Relaxed structures: V(110) on Al2O3(01−12) (corundum structure)

The metal film is strained to fit the substrate, and the learned potential PET-MAD placed it. DFT then relaxed the substrate's upper half and the film's two nearest planes, with the rest of the film rigid.

The substrate's slab alone (36 Al and 54 O atoms), relaxed in r2SCAN+rVV10:
90
Lattice="0 5.1205 0 -14.2563 0 0 0 0 28.4831" pbc="T T F"
O -13.491 1.453 5.5
O -8.739 1.453 5.5
O -3.987 1.453 5.5
O -12.646 4.013 5.5
O -7.894 4.013 5.5
O -3.142 4.013 5.5
Al -12.015 0.559 5.905
Al -7.263 0.559 5.905
Al -2.511 0.559 5.905
Al -14.122 3.12 5.905
Al -9.37 3.12 5.905
Al -4.618 3.12 5.905
O -10.951 2.035 6.42
O -6.199 2.035 6.42
O -1.447 2.035 6.42
O -10.434 4.595 6.42
O -5.682 4.595 6.42
O -0.93 4.595 6.42
Al -9.52 0.916 7.186
Al -4.768 0.916 7.186
Al -0.016 0.916 7.186
Al -11.865 3.477 7.186
Al -7.113 3.477 7.186
Al -2.361 3.477 7.186
O -12.614 0.176 7.635
O -7.862 0.176 7.635
O -3.11 0.176 7.635
O -13.524 2.736 7.635
O -8.771 2.736 7.635
O -4.019 2.736 7.635
O -10.242 1.002 8.912
O -5.49 1.002 8.912
O -0.738 1.002 8.912
O -11.143 3.562 8.912
O -6.391 3.562 8.912
O -1.639 3.562 8.912
Al -11.883 0.23 9.304
Al -7.13 0.23 9.304
Al -2.378 0.23 9.304
Al -14.255 2.791 9.304
Al -9.502 2.791 9.304
Al -4.75 2.791 9.304
O -12.8 1.672 9.998
O -8.048 1.672 9.998
O -3.296 1.672 9.998
O -13.336 4.233 9.998
O -8.584 4.233 9.998
O -3.832 4.233 9.998
Al -14.255 0.554 10.691
Al -9.502 0.554 10.691
Al -4.75 0.554 10.691
Al -11.882 3.115 10.691
Al -7.13 3.115 10.691
Al -2.378 3.115 10.691
O -10.242 2.343 11.082
O -5.49 2.343 11.082
O -0.738 2.343 11.082
O -11.143 4.903 11.082
O -6.391 4.903 11.082
O -1.639 4.903 11.082
O -13.524 0.609 12.359
O -8.772 0.609 12.359
O -4.02 0.609 12.359
O -12.613 3.169 12.359
O -7.861 3.169 12.359
O -3.109 3.169 12.359
Al -9.52 2.429 12.808
Al -4.768 2.429 12.808
Al -0.016 2.429 12.808
Al -11.865 4.989 12.808
Al -7.113 4.989 12.808
Al -2.361 4.989 12.808
O -10.951 1.31 13.573
O -6.199 1.31 13.573
O -1.447 1.31 13.573
O -10.434 3.87 13.573
O -5.682 3.87 13.573
O -0.93 3.87 13.573
Al -14.122 0.226 14.088
Al -9.37 0.226 14.088
Al -4.618 0.226 14.088
Al -12.015 2.786 14.088
Al -7.263 2.786 14.088
Al -2.511 2.786 14.088
O -13.491 1.893 14.493
O -8.739 1.893 14.493
O -3.987 1.893 14.493
O -12.646 4.453 14.493
O -7.894 4.453 14.493
O -3.142 4.453 14.493

The strained film alone (48 V atoms), relaxed in r2SCAN+rVV10:
48
Lattice="0 5.1205 0 -14.2563 0 0 0 0 28.4831" pbc="T T F"
V -10.927 0.21 16.847
V -3.798 0.21 16.847
V -8.55 1.063 16.847
V -1.422 1.063 16.847
V -13.303 1.917 16.847
V -6.174 1.917 16.847
V -10.927 2.77 16.847
V -3.798 2.77 16.847
V -8.55 3.624 16.847
V -1.422 3.624 16.847
V -13.303 4.477 16.847
V -6.174 4.477 16.847
V -7.363 0.21 18.884
V -0.235 0.21 18.884
V -12.116 1.063 18.884
V -4.987 1.063 18.884
V -9.739 1.917 18.884
V -2.611 1.917 18.884
V -7.363 2.77 18.884
V -0.235 2.77 18.884
V -12.116 3.623 18.884
V -4.987 3.623 18.884
V -9.739 4.477 18.884
V -2.611 4.477 18.884
V -10.928 0.21 20.994
V -3.8 0.21 20.994
V -8.552 1.063 20.994
V -1.424 1.063 20.994
V -13.304 1.917 20.994
V -6.176 1.917 20.994
V -10.928 2.77 20.994
V -3.8 2.77 20.994
V -8.552 3.623 20.994
V -1.424 3.623 20.994
V -13.304 4.477 20.994
V -6.176 4.477 20.994
V -7.364 0.21 23.098
V -0.236 0.21 23.098
V -12.116 1.063 23.098
V -4.988 1.063 23.098
V -9.74 1.917 23.098
V -2.612 1.917 23.098
V -7.364 2.77 23.098
V -0.236 2.77 23.098
V -12.116 3.623 23.098
V -4.988 3.623 23.098
V -9.74 4.477 23.098
V -2.612 4.477 23.098
